Relaxed structures: I41/amd In2S3(001) on F-43m AlP(100)

1 cell of In2S3(001) on 4 of AlP(100), with [100] along [01-1]; the film is strained by +1.1% and +1.1% in the plane and −1.3% along its normal. The learned potential PET-MAD placed the film on the substrate, for up to three pairs of terminations. DFT then relaxed up to 6 Å on each side of the interface, with the rest of the substrate held and the rest of the film rigid, and the same atoms of each slab alone.

The interface (28 Al, 24 In, 28 P and 36 S atoms), relaxed in r2SCAN+rVV10:
116
Lattice="0 7.7267 0 -7.7267 0 0 0 0 56" pbc="T T F"
P -1.931 0.253 7.573
Al -5.791 1.935 7.6
P -1.929 3.616 7.572
P -5.794 4.116 7.573
Al -1.928 5.798 7.6
P -5.792 7.479 7.572
Al -7.725 0 8.98
Al -3.862 3.863 8.98
Al 0 3.86 8.983
Al -3.864 7.724 8.983
P -7.709 1.929 10.373
P -3.88 1.931 10.37
P -3.846 5.792 10.373
P -0.017 5.794 10.37
Al -5.792 1.932 11.748
Al -1.932 1.931 11.723
Al -5.795 5.794 11.723
Al -1.929 5.796 11.748
P -5.795 0 13.1
P -1.932 0 13.1
P -5.795 3.863 13.1
P -1.932 3.863 13.1
Al -3.863 0 14.466
Al 0 0 14.466
Al -3.863 3.863 14.466
Al 0 3.863 14.466
P -3.863 1.932 15.832
P 0 1.932 15.832
P -3.863 5.795 15.832
P 0 5.795 15.832
Al -5.795 1.932 17.198
Al -1.932 1.932 17.198
Al -5.795 5.795 17.198
Al -1.932 5.795 17.198
P -5.795 0 18.563
P -1.932 0 18.563
P -5.795 3.863 18.563
P -1.932 3.863 18.563
Al -3.864 3.863 19.921
Al 0 3.864 19.938
Al -3.863 7.724 19.939
Al 0 7.725 19.92
P -7.722 1.917 21.293
P -3.863 1.945 21.295
P -3.867 5.778 21.3
P -0.001 5.81 21.298
Al -5.793 1.927 22.664
Al -1.927 1.933 22.658
Al -5.798 5.793 22.672
Al -1.934 5.793 22.665
P -5.703 0.001 24.024
P -2.057 0.005 24.012
P -5.901 3.856 24.018
P -1.815 3.859 24.018
Al -7.721 3.88 25.513
In -3.857 3.912 25.465
Al -3.878 7.707 25.509
In -0.029 7.668 25.471
S -3.734 1.822 26.854
S -0.141 2.036 26.856
S -7.609 5.653 26.867
S -3.802 5.932 26.858
In -5.8 1.929 28.256
S -1.977 3.914 29.316
S -1.909 7.675 29.32
S -5.777 4.032 29.496
S -5.83 7.552 29.493
In -0.175 5.749 29.56
In -3.722 5.838 29.559
In -1.939 1.932 30.884
S -7.642 5.794 32.045
S -3.963 5.794 32.045
In -5.803 4.015 32.161
In -5.802 7.573 32.162
S -7.553 1.931 32.282
S -4.052 1.931 32.283
S -5.802 0.179 34.764
S -5.803 3.681 34.763
In -3.718 1.93 34.885
In -0.16 1.93 34.884
S -1.939 0.091 35
S -1.939 3.769 34.999
In -5.803 5.793 36.072
In -1.939 -0.001 37.53
S -3.807 1.931 37.519
S -0.072 1.931 37.518
In -1.939 3.862 37.53
S -3.806 5.794 37.543
S -0.072 5.794 37.543
In -5.803 1.931 38.989
S -1.94 3.955 40.059
S -1.939 7.633 40.06
In -3.718 5.794 40.176
In -0.161 5.794 40.177
S -5.803 4.044 40.298
S -5.803 7.545 40.298
S -7.553 5.794 42.779
S -4.051 5.794 42.779
In -5.802 0.152 42.9
In -5.802 3.71 42.9
S -7.641 1.931 43.016
S -3.964 1.931 43.016
In -1.939 5.794 44.088
S -1.94 0.126 45.42
S -1.938 3.736 45.418
S -5.804 0.03 45.574
In -7.652 1.931 45.562
In -3.952 1.929 45.562
S -5.801 3.831 45.573
In -5.803 5.794 47.183
In -1.943 3.865 47.935
In -1.94 7.723 47.937
S -3.692 1.929 48.085
S -0.192 1.93 48.084
S -3.645 5.796 48.475
S -0.234 5.792 48.473

The strained slab of I41/amd In2S3(001) alone (24 In and 36 S atoms), relaxed in r2SCAN+rVV10:
60
Lattice="0 7.7267 0 -7.7267 0 0 0 0 35.84" pbc="T T F"
S -3.649 1.931 6.976
S -0.239 1.931 6.976
S -3.69 5.795 7.356
S -0.199 5.795 7.356
In -1.944 0.001 7.5
In -1.944 3.861 7.5
In -5.808 1.931 8.267
S -5.808 3.895 9.874
In -7.671 5.795 9.884
In -3.945 5.795 9.884
S -5.808 7.694 9.874
S -1.945 3.976 10.025
S -1.944 7.613 10.025
In -1.944 1.931 11.397
S -7.647 5.795 12.43
S -3.968 5.795 12.43
In -5.807 4.016 12.546
In -5.807 7.574 12.547
S -7.558 1.931 12.667
S -4.057 1.931 12.668
S -5.807 0.18 15.149
S -5.808 3.681 15.148
In -3.723 1.931 15.27
In -0.165 1.931 15.269
S -1.944 0.092 15.385
S -1.944 3.77 15.385
In -5.807 5.794 16.457
In -1.944 0 17.915
S -3.811 1.931 17.904
S -0.077 1.932 17.903
In -1.944 3.863 17.915
S -3.811 5.795 17.928
S -0.077 5.795 17.928
In -5.808 1.931 19.374
S -1.945 3.956 20.444
S -1.944 7.634 20.445
In -3.723 5.795 20.562
In -0.166 5.795 20.562
S -5.807 4.044 20.683
S -5.808 7.546 20.683
S -7.558 5.795 23.164
S -4.056 5.795 23.164
In -5.807 0.152 23.285
In -5.807 3.711 23.285
S -7.646 1.931 23.401
S -3.969 1.931 23.401
In -1.944 5.795 24.473
S -1.945 0.126 25.805
S -1.943 3.737 25.803
In -7.657 1.932 25.947
In -3.957 1.93 25.947
S -5.809 0.03 25.959
S -5.806 3.832 25.958
In -5.808 5.794 27.568
In -1.948 3.865 28.32
In -1.945 7.723 28.322
S -3.697 1.929 28.47
S -0.197 1.93 28.469
S -3.65 5.797 28.86
S -0.239 5.792 28.858

The interface (28 Al, 24 In, 28 P and 36 S atoms), relaxed in r2SCAN+rVV10:
116
Lattice="0 7.7267 0 -7.7267 0 0 0 0 56" pbc="T T F"
P -1.93 3.85 6.959
P -5.793 7.714 6.959
Al -4.359 0.002 8.655
Al -3.37 3.862 8.651
Al -0.495 3.865 8.655
Al -7.234 7.725 8.651
P -7.725 1.931 9.923
P -3.867 1.934 9.926
P -3.861 5.794 9.923
P -0.004 5.797 9.926
Al -1.93 1.899 11.302
Al -5.795 1.963 11.306
Al -5.793 5.763 11.302
Al -1.932 5.826 11.306
P -1.931 3.861 12.643
P -5.794 7.724 12.643
P -1.932 0 12.682
P -5.795 3.864 12.682
Al -3.863 0 14.023
Al 0 0 14.023
Al -3.863 3.863 14.023
Al 0 3.863 14.023
P -3.863 1.932 15.389
P 0 1.932 15.389
P -3.863 5.795 15.389
P 0 5.795 15.389
Al -5.795 1.932 16.755
Al -1.932 1.932 16.755
Al -5.795 5.795 16.755
Al -1.932 5.795 16.755
P -5.795 0 18.121
P -1.932 0 18.121
P -5.795 3.863 18.121
P -1.932 3.863 18.121
Al -3.863 0 19.487
Al 0 0 19.487
Al -3.863 3.863 19.487
Al 0 3.863 19.487
P -7.714 5.792 20.819
P -3.868 1.908 20.898
P -0.019 1.926 20.855
P -3.875 5.815 20.86
Al -5.841 1.811 22.247
Al -5.823 5.837 22.224
Al -1.906 5.79 22.172
Al -1.915 1.958 22.274
P -5.734 3.829 23.429
P -1.889 3.944 23.627
P -1.889 7.68 23.553
P -6.016 7.66 23.767
Al -7.557 4.059 24.828
Al -3.88 7.57 24.77
Al -3.919 3.873 24.895
Al -0.306 0.044 25.327
S -3.59 1.817 25.856
P -7.629 2.173 26.208
P -3.563 5.784 26.29
In -7.279 5.2 27.234
S -5.088 6.699 27.534
S -0.958 7.183 27.501
In -5.549 1.732 27.61
S -0.882 2.968 27.915
In -3.363 3.067 28.716
S -6.495 0.988 30.027
S -6.64 5.045 29.965
S -2.653 5.044 30.109
S -2.764 0.954 30.168
In -4.596 6.768 30.167
In -0.759 7.025 30.162
In -6.64 3.044 31.517
S -4.602 6.842 32.661
S -0.923 6.842 32.661
In -2.762 0.894 32.777
In -2.763 5.063 32.777
S -4.513 2.978 32.898
S -1.012 2.978 32.898
S -2.762 1.227 35.38
S -2.763 4.728 35.379
In -4.847 2.977 35.5
In -0.678 2.978 35.501
S -6.626 1.139 35.615
S -6.626 4.817 35.615
In -2.763 6.84 36.688
In -6.626 1.047 38.146
S -4.758 2.978 38.134
S -0.766 2.978 38.134
In -6.626 4.91 38.145
S -4.759 6.842 38.158
S -0.766 6.842 38.158
In -2.763 2.978 39.605
S -6.626 0.954 40.675
S -6.626 5.003 40.675
In -4.847 6.841 40.793
In -0.678 6.842 40.792
S -2.763 0.866 40.914
S -2.763 5.091 40.914
S -4.513 6.842 43.395
S -1.011 6.842 43.395
In -2.762 1.199 43.516
In -2.762 4.758 43.516
S -4.601 2.978 43.632
S -0.924 2.978 43.632
In -6.626 6.841 44.704
S -6.627 1.173 46.036
S -6.625 4.784 46.034
S -2.764 1.077 46.19
In -4.612 2.979 46.178
In -0.912 2.977 46.178
S -2.761 4.878 46.189
In -2.763 6.841 47.799
In -6.627 1.043 48.553
In -6.629 4.912 48.55
S -4.879 2.977 48.7
S -0.652 2.976 48.701
S -4.92 6.839 49.088
S -0.605 6.844 49.091
